Relaxed crystal structures

K2HgGeS4 (I-42m), relaxed in r2SCAN+rVV10:
{"group": "I-42m", "cell": {"a": 7.629, "c": 6.64}, "sites": [["K", "4c", 0, 0.5, 0], ["Hg", "2a", 0, 0, 0], ["Ge", "2b", 0, 0, 0.5], ["S", "8i", 0.1623, 0.1623, 0.2897]]}
